Relaxed structures: Ta2WS5Se

Sheets with different numbers of (001) layers were taken from layered Ta2WS5Se, stacked as in the bulk. Indices refer to the conventional cell of the ordered crystal (Cm). Each sheet stands free in vacuum, and its atoms and in-plane lattice relaxed.

Ta2WS5Se (Cm), relaxed in rVV10:
{"group": "Cm", "cell": {"a": 5.791, "b": 10.006, "c": 6.479, "beta": 107.21}, "sites": [["S", "2a", 0.2567, 0, 0.2463], ["S", "4b", 0.0819, 0.3357, 0.7467], ["S", "4b", 0.2491, 0.3356, 0.254], ["Se", "2a", 0.0815, 0, 0.7185], ["Ta", "4b", 0.4991, 0.3322, 0.0008], ["W", "2a", 0.0066, 0.5, 0.9998]]}

Ta2WS5Se (Cm), relaxed in r2SCAN+rVV10:
{"group": "Cm", "cell": {"a": 5.721, "b": 9.885, "c": 6.464, "beta": 107.05}, "sites": [["S", "2a", 0.2561, 0, 0.243], ["S", "4b", 0.0827, 0.3357, 0.7499], ["S", "4b", 0.2479, 0.3357, 0.2504], ["Se", "2a", 0.0834, 0, 0.7234], ["Ta", "4b", 0.4988, 0.3323, 0.0005], ["W", "2a", 0.0067, 0.5, 0.9995]]}

A sheet of Ta2WS5Se (Cm), 1 layer, relaxed in r2SCAN+D3(BJ):
9
Lattice="5.7164 0.0004 0 -2.8472 4.9569 0 0 0 16.3142" pbc="T T F"
S 2.364 0.849 6.525
S -0.442 2.473 6.525
S 2.366 4.087 6.575
Ta 4.283 0.837 8.069
W 1.416 2.447 8.078
Ta -1.408 4.131 8.069
S 2.366 0.843 9.611
S -0.447 2.471 9.611
Se 2.368 4.091 9.788

A sheet of Ta2WS5Se (Cm), 1 layer, relaxed in rVV10:
9
Lattice="5.7843 -0.0003 0 -2.8815 5.0154 0 0 0 16.3142" pbc="T T F"
S 2.393 0.858 6.499
S -0.448 2.502 6.499
S 2.395 4.137 6.551
Ta 4.332 0.846 8.067
W 1.434 2.477 8.077
Ta -1.425 4.178 8.067
S 2.394 0.852 9.633
S -0.454 2.5 9.633
Se 2.397 4.141 9.823

A sheet of Ta2WS5Se (Cm), 1 layer, relaxed in r2SCAN+rVV10:
9
Lattice="5.7155 -0.0006 0 -2.8476 4.9556 0 0 0 16.3142" pbc="T T F"
S 2.364 0.848 6.524
S -0.442 2.472 6.524
S 2.365 4.086 6.574
Ta 4.282 0.836 8.069
W 1.416 2.446 8.078
Ta -1.408 4.13 8.069
S 2.365 0.843 9.612
S -0.448 2.47 9.612
Se 2.367 4.089 9.788

A sheet of Ta2WS5Se (Cm), 2 layers, relaxed in r2SCAN+D3(BJ):
18
Lattice="5.711 -0.0005 0 -2.8453 4.9517 0 0 0 22.5025" pbc="T T F"
S 2.361 0.847 6.538
S -0.442 2.469 6.538
S 2.362 4.08 6.586
Ta 4.278 0.835 8.084
W 1.413 2.442 8.096
Ta -1.407 4.125 8.084
S 2.363 0.84 9.627
S -0.449 2.467 9.627
Se 2.364 4.085 9.793
S 4.317 0.835 12.701
S 1.415 2.444 12.748
S -1.427 4.159 12.701
W 0.466 0.805 14.246
Ta 3.356 2.49 14.243
Ta 0.487 4.15 14.243
S 4.317 0.831 15.788
S -1.43 4.157 15.788
Se 1.416 2.447 15.962

A sheet of Ta2WS5Se (Cm), 2 layers, relaxed in rVV10:
18
Lattice="5.7821 -0.0003 0 -2.8805 5.0135 0 0 0 22.5025" pbc="T T F"
S 2.39 0.855 6.492
S -0.449 2.498 6.492
S 2.392 4.132 6.543
Ta 4.328 0.844 8.061
W 1.431 2.472 8.075
Ta -1.424 4.174 8.061
S 2.392 0.848 9.63
S -0.456 2.497 9.63
Se 2.394 4.137 9.808
S 4.371 0.846 12.695
S 1.435 2.479 12.744
S -1.443 4.211 12.695
W 0.473 0.817 14.265
Ta 3.399 2.52 14.262
Ta 0.493 4.202 14.262
S 4.37 0.842 15.83
S -1.447 4.209 15.83
Se 1.436 2.481 16.017

A sheet of Ta2WS5Se (Cm), 2 layers, relaxed in r2SCAN+rVV10:
18
Lattice="5.713 -0.0006 0 -2.8464 4.9535 0 0 0 22.5025" pbc="T T F"
S 2.362 0.847 6.522
S -0.442 2.47 6.522
S 2.363 4.082 6.57
Ta 4.279 0.836 8.068
W 1.414 2.443 8.081
Ta -1.407 4.127 8.068
S 2.364 0.841 9.614
S -0.449 2.469 9.614
Se 2.365 4.087 9.78
S 4.319 0.834 12.714
S -1.428 4.16 12.714
S 1.415 2.445 12.761
W 0.466 0.805 14.262
Ta 3.356 2.49 14.258
Ta 0.487 4.151 14.258
S 4.318 0.83 15.804
S -1.431 4.158 15.804
Se 1.416 2.447 15.977
